Relaxed structures: amorphous Ge34As30Te36

A learned potential made each cell by melting and quenching, and DFT then relaxed it at 0 K.

A cell of the glass, with its volume free (30 As, 34 Ge and 36 Te atoms), relaxed in r2SCAN+rVV10:
100
Lattice="14.3711 0 0 0 14.3711 0 0 0 14.3711" pbc="T T T"
Te 6.386 6.881 0.037
Ge 11.67 11.579 0.079
As 10.204 0.306 0.67
As 9.735 8.799 0.682
Ge 11.473 3.837 0.819
As 9.025 3.934 0.844
Te 3.252 14.164 1.513
As 1.008 9.399 1.625
Ge 0.058 5.646 1.819
As 4.971 3.875 1.922
Ge 14.369 11.674 2.043
Ge 6.948 0.757 2.073
Ge 4.664 11.307 2.086
Ge 3.677 5.986 2.189
Te 7.937 12.73 2.333
Ge 2.161 2.442 2.539
Te 6.62 9.385 2.74
Te 11.824 11.852 2.672
Ge 8.375 2.633 2.903
As 14.081 7.869 3.116
As 0.011 1.07 3.234
Te 12.576 4.148 3.205
Ge 1.379 13.406 3.222
As 2.778 9.812 3.322
Ge 4.472 7.995 3.355
Ge 4.935 0.378 3.456
Te 11.466 8.231 3.454
Te 6.751 4.512 3.771
Te 1.819 5.113 3.846
Te 10.179 1.603 4.534
Ge 11.129 5.906 4.838
Te 4.927 12.551 4.877
Te 4.004 2.165 5.09
Te 13.967 10.603 5.346
Ge 0.895 8.108 5.413
Ge 7.08 10.114 5.475
As 2.409 12.772 5.459
Ge 5.321 7.21 5.58
As 0.081 0.921 5.678
Te 8.115 7.622 5.829
Ge 11.764 9.152 6.147
Te 9.965 11.789 6.157
As 12.125 13.464 6.397
As 2.393 0.613 6.545
Te 14.154 3.34 6.559
Te 13.148 6.729 6.569
Te 4.649 9.51 6.812
Ge 9.209 1.04 6.967
As 7.625 13.522 6.983
Ge 5.205 5.42 7.412
Te 2.609 6.002 7.617
Ge 14.01 12.156 7.597
As 7.855 2.911 7.812
Te 5.544 0.928 7.916
Ge 12.281 2.669 8.239
As 11.214 0.415 8.301
Te 10.199 4.382 8.287
Ge 5.912 7.696 8.522
Ge 9.405 10.751 8.595
Ge 8.465 8.191 8.65
As 12.943 10.136 8.669
As 0.897 9.371 9.188
Te 8.016 12.871 9.482
Te 4.771 11.614 9.75
As 4.766 3.712 9.821
As 11.369 11.44 10.07
Ge 2.673 6.372 10.19
Te 11.349 7.409 10.206
Ge 7.684 2.487 10.262
Te 1.3 13.576 10.32
Ge 2.22 11.113 10.417
As 5.5 1.388 10.526
Te 13.191 3.444 10.571
Te 4.691 7.865 10.827
Ge 10.633 3.852 10.933
Te 6.917 4.958 10.86
As 2.693 4.08 11.074
Te 0.682 7.743 11.216
As 9.645 1.659 11.466
Te 8.113 9.411 11.526
Ge 10.745 9.58 11.537
Ge 10.386 6.013 12.174
Ge 4.814 12.558 12.181
As 2.538 13.469 12.656
As 6.961 13.607 12.709
As 2.015 11.009 12.932
As 10.053 12.965 13.269
Ge 3.289 4.462 13.42
Ge 8.674 7.508 13.355
Te 4.567 10.364 13.638
Te 12.521 5.763 13.726
Ge 8.785 1.917 13.797
As 11.76 9.235 13.792
As 5.821 4.352 14.009
Te 13.968 12.704 13.987
As 6.396 1.214 14.054
Te 12.385 1.553 14.236
As 8.034 11.845 14.189
Te 1.376 2.901 14.304
Te 2.563 6.846 14.331

A cell of the glass, with its volume free (30 As, 34 Ge and 36 Te atoms), relaxed in r2SCAN+rVV10:
100
Lattice="14.4306 0 0 0 14.4306 0 0 0 14.4306" pbc="T T T"
Te 14.089 8.083 0.037
Te 10.3 7.179 0.405
As 8.614 14.052 0.425
As 2.247 8.209 0.542
Ge 9.186 9.636 0.594
Te 8.787 3.957 0.936
Ge 11.142 2.734 0.974
As 2.334 4.115 1.017
Ge 7.382 1.738 1.097
Te 6.428 6.996 1.268
Ge 12.946 6.065 1.404
Te 1.667 0.666 1.588
Ge 14.29 13.089 2.144
Te 2.101 11.256 2.158
Te 10.799 11.272 2.206
As 4.329 3.814 2.437
As 0.91 5.361 2.609
Te 6.868 11.614 2.711
Ge 2.442 7.285 2.826
As 5.975 1.209 3.145
As 4.69 6.173 3.053
As 3.033 13.546 3.121
Te 12.399 2.804 3.296
Te 9.582 0.943 3.504
As 13.756 8.572 3.699
Ge 12.074 0.017 3.783
Ge 7.481 13.846 3.841
As 8.78 8.565 3.917
Ge 12.881 10.936 3.997
As 9.026 10.994 4.147
As 3.09 2.756 4.341
Te 7.926 4.876 4.513
As 12.219 6.804 4.468
Ge 1.612 4.654 4.893
As 2.971 8.381 4.931
Ge 6.732 2.63 5.032
Te 1.233 13.826 5.206
Ge 5.767 6.17 5.43
Ge 10.572 8.243 5.607
Te 6.814 8.617 5.623
Ge 0.77 9.165 5.605
Te 4.054 11.16 5.85
As 4.69 3.475 6.084
As 4.582 13.757 6.098
As 10.968 14.061 6.112
Te 14.139 3.496 6.267
Te 11.604 10.513 6.325
Ge 2.826 6.325 6.428
Ge 1.508 11.51 6.487
Te 7.277 13.387 6.508
Ge 13.043 5.827 6.592
As 10.331 1.933 6.798
Ge 7.881 1.554 6.94
As 9.404 7.126 7.472
Te 0.495 7.456 7.612
Te 13.14 13.974 7.556
Ge 4.599 2.178 8.176
As 7.618 4.572 8.245
Ge 11.326 5.872 8.389
As 3.895 14.234 8.394
Te 4.726 7.157 8.93
Te 9.345 9.222 9.006
As 6.898 2.325 9.135
Ge 1.375 11.729 9.06
As 10.383 1.759 9.287
Te 2.546 3.306 9.341
Ge 9.812 4.125 9.254
As 5.23 10.958 9.351
Te 9.673 12.727 9.533
As 12.739 2.393 9.76
Ge 12.269 12.895 9.788
Te 1.351 14.285 9.86
Ge 6.902 6.172 10.033
As 5.539 13.333 10.022
Te 13.624 10.698 10.153
As 3.031 10.291 10.25
Te 12.94 6.38 10.411
Ge 3.648 5.32 10.483
Ge 8.059 8.119 11.105
Ge 6.626 10.192 11.266
Te 13.305 0.352 11.492
Ge 12.17 4.123 11.544
Ge 8.46 11.85 11.731
Te 9.596 4.443 11.842
Te 5.817 4.555 11.838
As 3.981 13.84 11.883
Te 1.672 6.135 11.955
Ge 10.362 7.754 12.154
Ge 3.088 11.573 12.371
As 7.64 14.041 12.597
Te 10.496 10.573 12.822
Ge 5.312 7.041 13.287
Te 5.218 10.388 13.495
As 5.526 13.584 13.801
Te 5.242 1.832 14.03
Te 13.176 3.836 13.978
Ge 1.177 10.885 13.988
Te 13.564 12.53 14.024
Te 10.951 0.479 14.114
Ge 3.138 6.106 14.114

A cell of the glass, with its volume free (30 As, 34 Ge and 36 Te atoms), relaxed in r2SCAN+rVV10:
100
Lattice="14.3721 0 0 0 14.3721 0 0 0 14.3721" pbc="T T T"
Ge 4.032 11.493 0.181
As 8.774 4.174 0.342
Te 1.817 5.42 0.277
Ge 12.372 12.401 0.334
Te 9.34 8.318 0.443
Te 13.175 8.401 0.397
As 5.296 6.374 0.493
Ge 8.825 13.35 0.59
Te 2.885 9.101 0.802
As 11.922 1.933 0.91
Ge 7.718 6.319 0.928
As 14.257 10.8 0.9
Te 6.315 10.74 1.502
Ge 3.785 1.574 1.664
Te 5.374 4.092 1.958
As 10.816 13.053 2.137
Te 2.773 13.103 2.155
Te 7.342 0.55 2.378
Te 1.362 2.634 2.442
As 10.013 10.861 2.935
Ge 10.514 7.517 3.047
Te 11.417 5.038 3.104
Ge 8.823 4.112 3.204
Ge 6.562 12.502 3.282
Te 7.863 6.728 3.533
Te 0.631 7.009 3.565
Te 14.153 10.949 3.551
Ge 2.823 5.297 3.681
As 9.386 0.801 4.077
Ge 4.355 13.068 4.234
As 8.304 11.444 4.641
Ge 11.759 10.753 4.685
Ge 1.938 1.853 4.858
Te 4.494 1.189 5.002
Te 12.14 2.296 5.22
As 8.112 2.584 5.241
Te 4.428 7.28 5.159
Ge 1.981 8.588 5.46
Ge 14.034 5.485 5.617
As 8.942 13.454 5.864
As 11.661 8.584 5.957
Te 2.16 4.153 6.13
As 0.446 0.396 6.234
Te 4.374 11.335 6.183
Te 11.404 12.728 6.417
Ge 10.032 2.896 6.645
Te 7.621 8.517 6.682
Te 0.241 11.313 6.837
Te 5.804 3.98 7.047
As 9.949 5.291 7.079
As 13.754 2.353 7.263
As 4.593 6.261 7.597
Te 0.854 7.133 7.575
Ge 13.48 9.077 7.642
As 9.944 9.375 7.614
Ge 2.569 12.33 7.809
As 2.356 0.409 7.864
Ge 7.813 5.098 8.302
Te 9.947 1.047 8.508
Ge 12.54 0.893 8.811
As 6.65 7.241 8.754
As 11.587 5.497 8.871
Te 3.748 9.105 9.006
Te 5.47 0.63 9.185
Ge 10.665 7.763 9.361
Ge 13.528 13.017 9.388
Te 7.546 11.617 9.539
Ge 3.255 11.416 9.996
Te 12.693 9.26 10.122
Te 1.23 0.27 10.233
Te 8.082 3.624 10.431
Te 2.126 5.05 10.467
Ge 5.297 12.813 10.469
Ge 10.585 4.191 10.792
As 12.342 2.41 10.884
As 11.474 12.924 10.884
As 8.88 7.467 11.019
Ge 4.239 7.653 11.219
As 14.079 5.639 11.29
Ge 8.093 9.798 11.461
Ge 8.593 13.351 11.493
Te 1.463 11.136 11.86
Ge 5.709 1.596 11.983
Ge 11.86 0.445 12.3
As 14.003 3.455 12.455
Ge 2.372 8.748 12.61
As 11.549 11.227 12.633
As 5.623 5.19 12.705
Te 5.859 9.326 12.685
Ge 3.268 4.372 12.772
As 10.719 7.439 12.763
Te 6.115 13.458 12.949
Ge 10.539 4.997 13.145
Ge 0.533 7.175 13.121
As 9.137 11.385 13.063
Te 3.218 1.751 13.23
Te 9.774 1.278 13.742
Ge 6.554 3.191 13.963
As 13.471 0.259 14.121
As 12.588 4.182 14.338

A cell of the glass, with its volume free (30 As, 34 Ge and 36 Te atoms), relaxed in r2SCAN+rVV10:
100
Lattice="14.3042 0 0 0 14.3042 0 0 0 14.3042" pbc="T T T"
As 0.896 2.014 0.328
As 2.74 13.198 0.47
As 11.763 1.528 0.843
Te 6.18 4.014 0.827
Te 11.813 5.485 0.776
Ge 5.114 12.484 0.816
Te 1.84 4.451 1.041
Te 8.132 11.504 1.108
Te 5.344 8.079 1.208
As 2.949 1.126 1.429
As 14.202 8.366 1.444
Ge 14.146 5.9 1.883
Ge 13.826 13.176 1.957
As 8.11 0.597 2.147
As 13.752 1.398 2.267
As 1.942 9.484 2.37
Te 11.379 12.164 2.455
Ge 10.501 0.325 2.574
As 8.521 7.058 2.601
Ge 10.978 6.768 2.932
As 12.621 8.729 3.32
Te 4.934 13.185 3.318
As 6.353 3.907 3.445
As 5.911 9.453 3.368
As 8.445 9.386 3.516
Te 1.028 11.657 3.557
As 3.474 6.435 3.775
As 7.509 13.179 3.816
As 8.202 2.34 3.968
Te 4.329 2.603 4.438
Ge 13.759 5.645 4.363
Ge 1.944 8.262 4.551
Ge 5.564 7.455 4.731
As 7.74 6.222 4.845
Te 11.292 5.141 4.93
Te 11.283 1.289 5.019
Ge 12.035 11.291 5.156
As 13.912 7.891 5.286
As 7.173 0.735 5.523
Te 0.732 3.751 5.541
Ge 3.156 4.687 5.457
Te 0.967 14.234 5.822
Te 8.751 8.437 6.003
Ge 12.782 13.562 5.99
Te 9.716 11.848 6.442
Ge 9.328 0.15 6.526
As 5.88 10.873 6.475
Ge 3.038 9.124 6.608
As 3.443 11.553 6.653
As 5.362 8.458 6.945
Te 8.555 4.262 7.466
Te 4.363 5.277 7.752
Te 3.825 0.895 7.869
Ge 5.931 2.951 7.879
Te 13.483 10.696 7.876
As 1.196 1.295 8.072
Te 12.296 2.709 8.316
Ge 12.692 13.2 8.487
Te 1.783 8.218 8.834
As 8.952 0.505 8.892
Te 12.291 6.35 8.909
Te 6.948 11.198 8.861
Ge 0.235 4.418 9.032
Ge 9.779 2.822 9.204
Te 3.061 11.833 9.225
Te 7.457 6.718 9.285
Ge 2.468 5.714 9.731
Ge 12.599 8.958 9.677
Ge 5.096 13.697 9.731
As 0.335 14.025 9.781
Te 10.077 9.56 10.006
As 10.65 13.298 9.963
Ge 6.319 8.99 10.192
Ge 3.785 9.443 10.22
Ge 13.189 1.544 10.566
Te 6.174 2.794 10.581
As 11.135 0.752 11.637
Te 0.158 3.553 11.597
Te 9.664 3.918 11.601
Ge 7.253 5.299 11.619
Ge 11.892 5.711 11.604
Ge 3.679 2.897 11.746
Te 4.125 5.891 11.943
As 13.725 9.52 11.885
Te 0.348 7.07 12.037
Ge 11.025 11.342 11.971
Te 3.509 13.944 12.011
Ge 10.518 7.863 12.075
Te 7.836 14.102 12.112
Ge 7.11 9.873 12.397
Te 2.933 9.886 12.695
Ge 8.706 11.721 12.896
Te 8.25 7.71 13.394
As 11.803 9.44 13.45
Ge 5.702 14.293 13.545
As 11.657 13.728 13.633
Ge 2.499 7.239 13.699
Te 14.21 13 13.673
Ge 5.25 10.238 14.01
Ge 4.616 2.175 14.09

A cell of the glass, with its volume free (30 As, 34 Ge and 36 Te atoms), relaxed in r2SCAN+rVV10:
100
Lattice="14.2739 0 0 0 14.2739 0 0 0 14.2739" pbc="T T T"
Ge 13.305 0.336 0.073
Te 8.169 3.585 0.311
As 10.713 11.712 0.573
As 10.854 5.94 0.721
Ge 1.034 4.647 1.093
Ge 8.588 10.668 1.34
As 4.4 13.736 1.288
As 2.795 2.882 1.46
As 2.394 6.702 1.495
Ge 8.509 8.18 1.645
Ge 12.949 10.5 1.74
Te 0.906 12.065 1.677
Ge 4.971 11.295 1.813
Te 8.049 0.326 2.035
Te 10.989 7.804 2.581
Te 13.253 4.342 2.66
Te 0.491 8.198 2.67
Ge 7.175 12.177 2.746
Te 12.597 0.61 2.944
Ge 6.162 3.387 2.871
Te 6.184 8.289 3.558
Te 8.257 4.838 3.723
As 10.654 13.148 3.689
Te 3.919 4.732 3.794
Te 1.682 1.337 4.043
Te 3.46 11.303 4.207
Te 12.159 11.064 4.344
Ge 13.048 6.43 4.476
Ge 14.183 13.231 4.5
Ge 1.818 9.215 4.732
Te 5.886 1.411 4.866
Te 8.209 11.409 5.016
Ge 13.769 2.926 5.188
Ge 3.523 2.615 5.329
Ge 7.32 6.642 5.298
Ge 4.87 9.439 5.558
As 10.518 0.377 5.714
Te 11.348 4.59 5.728
Te 0.898 5.23 5.839
As 3.293 7.604 5.927
Te 9.357 7.86 6.432
Ge 5.443 12.924 6.549
As 0.622 10.161 6.768
Ge 8.74 13.27 6.804
Te 12.896 8.489 6.962
Te 12.676 13.834 7.016
Ge 6.804 2.004 7.285
As 8.872 3.277 7.391
Te 5.879 6.18 7.458
Ge 5.824 10.607 7.524
As 2.905 3.2 7.617
Te 2.966 13.323 7.571
Ge 13.889 1.899 7.8
Ge 13.904 6.203 7.931
Ge 2.277 8.635 7.957
Ge 8.017 9.475 8.048
Ge 5.196 3.677 8.117
As 11.664 5.141 8.275
Te 9.964 11.373 8.285
As 6.902 14.019 8.29
As 10.075 1.797 9.024
Ge 3.348 1.16 9.256
As 8.373 4.786 9.348
As 12.219 2.985 9.368
Te 4.117 9.809 9.456
As 1.272 7.034 9.609
Te 13.352 10.641 9.855
Te 0.75 0.82 10.029
Ge 2.526 12.128 10.054
As 6.106 4.289 10.307
Te 7.975 8.502 10.466
As 9.044 12.576 10.475
Ge 13.778 8.261 10.887
As 6.906 2.045 10.994
As 9.2 3.031 11.013
Te 11.548 6.866 11.119
As 11.168 13.576 11.156
Te 4.579 13.324 11.398
Te 2.962 4.089 11.557
As 3.587 6.623 11.74
Ge 8.974 10.518 11.813
As 12.689 11.84 12.104
As 7.787 5.532 12.877
As 11.14 10.153 13.012
As 14.209 4.371 13.118
As 14.089 8.459 13.324
Ge 1.375 11.498 13.321
Ge 6.252 2.253 13.381
Ge 12.763 6.35 13.417
Ge 2.095 7.654 13.506
Te 3.474 9.825 13.542
Te 7.009 10.667 13.529
Ge 3.049 13.368 13.543
Te 10.089 14.065 13.511
Te 12.23 2.677 13.56
As 9.312 7.306 13.613
Te 1.644 1.365 13.683
Ge 4.287 3.755 13.836
Te 5.341 6.292 13.886
As 6.444 14.153 14.219

A cell of the glass, with its volume free (30 As, 34 Ge and 36 Te atoms), relaxed in r2SCAN+rVV10:
100
Lattice="14.2651 0 0 0 14.2651 0 0 0 14.2651" pbc="T T T"
Ge 5.411 1.172 0.113
Te 9.407 8.752 0.141
Te 0.579 9.374 0.053
As 14.169 0.064 0.299
As 2.858 2.289 0.454
As 5.323 10.521 0.507
Te 10.631 4.69 0.611
As 9.024 12.402 0.646
Te 6.924 6.371 0.869
Ge 9.236 0.598 1.176
Ge 0.888 3.676 1.239
Ge 4.684 5.152 1.331
Ge 11.43 7.215 1.409
Ge 6.829 12.128 1.733
Te 2.084 13.139 1.735
As 12.513 13.443 1.893
As 2.988 6.795 2.069
As 5.549 14.157 2.237
As 11.502 1.405 2.352
As 3.963 3.142 2.598
Ge 1.686 10.504 2.631
Ge 13.749 2.48 2.883
Te 7.499 1.369 3.122
As 2.062 4.738 3.132
As 6.65 8.886 3.097
As 13.485 10.531 3.214
Ge 10.183 3.902 3.375
Te 10.202 10.771 3.548
Te 9.847 6.766 3.679
Te 13.803 8.018 3.838
As 7.574 11.072 3.921
Te 12.7 4.538 4.109
As 1.103 1.078 4.239
As 4.597 9.604 4.187
Ge 13.459 13.788 4.216
As 3.533 7.379 4.396
Ge 7.413 7.368 4.845
Te 11.173 0.691 4.897
Te 5.459 5.651 5.072
Ge 10.477 8.856 5.371
As 13.655 11.637 5.442
Te 2.001 11.781 5.518
Ge 7.938 13.409 5.505
Te 5.231 13.639 5.53
Ge 12.783 8.406 6.432
Ge 0.899 1.797 6.637
Te 8.397 3.653 6.636
As 8.239 8.956 6.601
As 5.004 9.449 6.64
Te 1.452 5.446 6.665
Ge 13.534 3.734 7.104
Ge 2.564 9.714 7.124
Ge 8.292 1.015 7.271
Ge 5.445 11.805 7.307
Te 11.623 6.208 7.43
Ge 0.787 7.888 7.41
Te 3.401 2.222 7.534
Te 7.973 11.962 7.927
As 0.422 13.999 7.943
Ge 11.005 3.177 8.152
Te 10.738 0.443 8.354
Te 11.932 10.159 8.458
Te 8.294 7.587 8.818
Ge 2.702 0.052 8.853
Te 4.324 6.792 9.017
Ge 7.302 4.039 9.14
Ge 10.903 7.904 9.274
As 4.181 12.347 9.343
As 2.312 10.748 9.361
Te 6.755 1.275 9.458
Ge 1.924 5.289 9.564
Te 13.444 3.43 9.882
Ge 14.047 0.884 10.035
Te 0.446 7.583 9.987
Ge 3.721 8.958 10.41
Te 9.668 3.931 10.523
Te 6.247 9.769 10.645
Te 9.828 11.097 11.023
As 12.548 13.452 11.049
Ge 9.128 1.208 11.051
Te 2.052 0.795 11.324
Ge 5.714 6.444 11.406
Te 5.136 3.768 11.531
As 11.39 7.276 11.662
Ge 1.895 5.667 12.267
As 8.964 7.24 12.259
Te 4.813 13.675 12.436
As 1.751 10.981 12.545
Ge 11.223 9.593 12.621
As 8.377 12.69 12.57
Ge 6.28 11.4 12.668
Te 3.577 7.823 12.817
Ge 14.029 12.509 12.854
Te 11.635 0.66 13.004
As 8.451 5.065 13.353
As 3.587 4.301 13.529
Te 7.874 1.885 13.558
Te 14.047 5.341 13.834
Ge 3.429 12.035 14.046
As 12.654 10.859 14.172
